Relaxed surfaces of BaGd2O4 (Pnma)

Miller indices refer to the conventional cell with roughly a = 10.5 Å, b = 3.5 Å, c = 12.3 Å. A slab's termination, or an adsorbate's site, needn't be the most stable one. Unless it was free, the lattice is the bulk crystal's, which may come from another functional.

A (001) slab (4 Ba, 8 Gd and 16 O atoms), relaxed in r2SCAN:
28
Lattice="3.5141 0 0 0 10.499 0 0 0 27.2532" pbc="T T F"
O 2.636 10.426 8.207
Ba 2.636 8.063 8.848
O 0.879 3.064 9
Gd 0.879 0.801 9.216
Gd 2.636 4.37 9.296
O 0.879 6.033 9.425
O 0.879 9.162 10.471
O 2.636 1.212 10.932
O 2.636 4.584 11.434
Gd 0.879 6.145 11.884
Gd 2.636 9.731 12.018
Ba 0.879 2.616 12.323
O 2.636 7.455 12.592
O 0.879 10.336 13.348
O 0.879 5.087 13.905
O 2.636 2.206 14.661
Ba 0.879 7.865 14.93
Gd 2.636 4.482 15.235
Gd 0.879 0.896 15.37
O 2.636 9.833 15.82
O 2.636 6.461 16.321
O 0.879 3.912 16.782
O 0.879 0.784 17.828
Gd 0.879 6.05 18.037
Gd 2.636 9.619 17.957
O 0.879 8.313 18.254
Ba 2.636 2.814 18.406
O 2.636 5.176 19.046

A (100) slab (8 Ba, 16 Gd and 32 O atoms), relaxed in r2SCAN:
56
Lattice="7.0281 0 0 0 12.2599 0 0 0 26.3511" pbc="T T F"
Ba 4.317 7.232 7.968
Ba 6.389 1.918 8.13
O 4.397 4.814 8.365
O 0.729 3.996 8.524
O 0.772 0.163 9.261
O 4.533 0.175 9.302
Gd 2.533 4.583 9.664
O 2.698 6.939 9.748
Gd 6.119 4.813 9.835
O 6.043 7.092 9.757
Gd 2.646 11.099 9.76
Gd 6.143 10.909 9.908
O 4.309 9.598 10.221
O 0.964 9.723 10.403
O 6.132 2.608 10.687
O 2.649 2.707 10.967
Gd 0.908 7.534 11.055
O 0.873 5.254 11.303
Gd 0.887 1.39 11.417
Gd 4.397 1.372 11.369
Gd 4.372 7.506 11.376
O 4.429 5.236 11.455
O 2.629 12.055 11.695
O 6.165 11.977 11.784
O 2.574 8.067 12.735
O 6.168 8.154 12.732
Ba 2.638 4.369 13.121
Ba 0.888 10.385 13.128
Ba 6.139 4.258 13.219
Ba 4.389 10.499 13.229
O 4.453 1.94 13.613
O 0.859 2.025 13.616
O 0.862 5.849 14.566
O 4.399 5.926 14.653
Gd 6.14 7.52 14.932
O 2.597 11.366 14.894
Gd 2.655 1.377 14.973
Gd 2.63 7.503 14.981
O 6.155 11.384 15.046
Gd 6.119 1.406 15.293
O 4.378 8.838 15.383
O 0.895 8.739 15.663
O 6.063 3.594 15.945
O 2.717 3.47 16.123
Gd 0.884 4.779 16.441
Gd 0.91 10.944 16.513
O 4.329 0.811 16.599
O 0.985 0.964 16.591
Gd 4.381 4.969 16.589
Gd 4.496 10.715 16.685
O 2.494 6.304 17.048
O 6.254 6.293 17.087
O 6.3 10.128 17.826
O 2.633 10.948 17.984
Ba 0.634 8.048 18.219
Ba 2.71 1.105 18.38

A (302) slab (16 Ba, 32 Gd and 64 O atoms), relaxed in r2SCAN with the first 44 atoms held:
112
Lattice="3.5141 0 0 0 42.3516 0 0 0 27.7065" pbc="T T F"
O 2.636 19.388 11.779
Ba 2.636 0.291 12.214
Gd 0.879 17.802 12.189
Ba 0.879 21.441 12.169
Gd 0.879 38.959 12.183
Gd 2.636 3.743 12.318
Gd 0.879 6.904 12.349
O 2.636 16.352 12.292
Gd 2.636 24.923 12.298
Gd 0.879 28.075 12.369
O 0.879 36.646 12.375
Ba 0.879 10.356 12.453
Gd 2.636 14.04 12.484
Ba 2.636 31.557 12.498
Gd 2.636 35.196 12.478
O 0.879 33.61 12.888
O 2.636 8.164 13.254
O 0.879 4.895 13.437
O 0.879 24.097 13.494
O 2.636 26.916 13.526
O 2.636 12.082 13.662
O 2.636 39.098 13.728
O 0.879 14.418 14.045
O 0.879 29.753 13.978
O 2.636 2.402 14.212
O 0.879 41.935 14.18
O 2.636 21.605 14.27
O 0.879 18.336 14.452
O 2.636 35.241 14.818
Gd 0.879 12.459 15.222
Gd 0.879 33.654 15.228
Ba 0.879 37.294 15.208
Ba 2.636 16.144 15.253
O 2.636 32.205 15.332
Gd 2.636 40.775 15.338
Gd 0.879 1.576 15.408
O 0.879 10.147 15.414
Gd 2.636 19.595 15.357
Gd 0.879 22.756 15.388
Ba 2.636 5.058 15.537
Gd 2.636 8.697 15.517
Ba 0.879 26.208 15.492
Gd 2.636 29.892 15.524
O 0.879 7.111 15.927
O 0.879 10.253 8.335
O 2.636 24.296 8.433
O 2.636 32.325 8.421
O 2.636 13.468 8.483
O 0.879 39.47 8.481
O 0.879 28.849 8.661
O 2.636 3.585 8.854
Ba 2.636 26.855 9.054
Gd 0.879 1.915 9.223
Ba 0.879 5.404 9.219
Gd 0.879 12.351 9.197
O 2.636 0.561 9.261
Gd 2.636 9.33 9.313
O 0.879 20.885 9.323
Gd 0.879 23.33 9.308
Gd 2.636 30.2 9.275
Gd 0.879 33.265 9.381
Ba 0.879 37.051 9.436
Gd 2.636 40.437 9.383
Ba 2.636 15.669 9.503
Gd 2.636 19.511 9.572
O 0.879 17.859 9.754
O 2.636 34.841 10.093
O 0.879 8.118 10.361
O 0.879 31.4 10.496
O 2.636 11.107 10.579
O 2.636 38.493 10.685
O 0.879 14.044 10.949
O 2.636 23.024 10.959
O 0.879 25.93 11.002
O 0.879 40.959 11.1
O 2.636 5.737 11.222
O 2.636 28.907 11.242
O 0.879 2.535 11.351
O 2.636 23.964 16.356
O 0.879 20.762 16.485
O 0.879 39.944 16.465
O 2.636 27.892 16.607
O 2.636 0.57 16.705
O 0.879 3.476 16.748
O 2.636 12.454 16.758
O 0.879 30.359 17.021
O 0.879 15.392 17.128
O 2.636 37.452 17.211
O 2.636 18.38 17.345
O 0.879 34.011 17.613
O 2.636 8.64 17.952
Gd 0.879 6.988 18.134
Ba 0.879 10.831 18.204
Gd 0.879 28.414 18.324
Ba 2.636 31.799 18.27
Gd 2.636 35.586 18.324
Gd 2.636 3.17 18.4
O 2.636 5.615 18.385
Gd 0.879 17.17 18.393
O 0.879 25.938 18.446
Gd 0.879 38.651 18.432
Gd 2.636 14.15 18.51
Ba 2.636 21.096 18.488
Gd 2.636 24.584 18.484
Ba 0.879 41.996 18.652
O 0.879 22.915 18.853
O 2.636 40.002 19.045
O 0.879 13.033 19.224
O 2.636 29.382 19.226
O 0.879 2.205 19.274
O 0.879 36.525 19.285
O 2.636 16.247 19.371
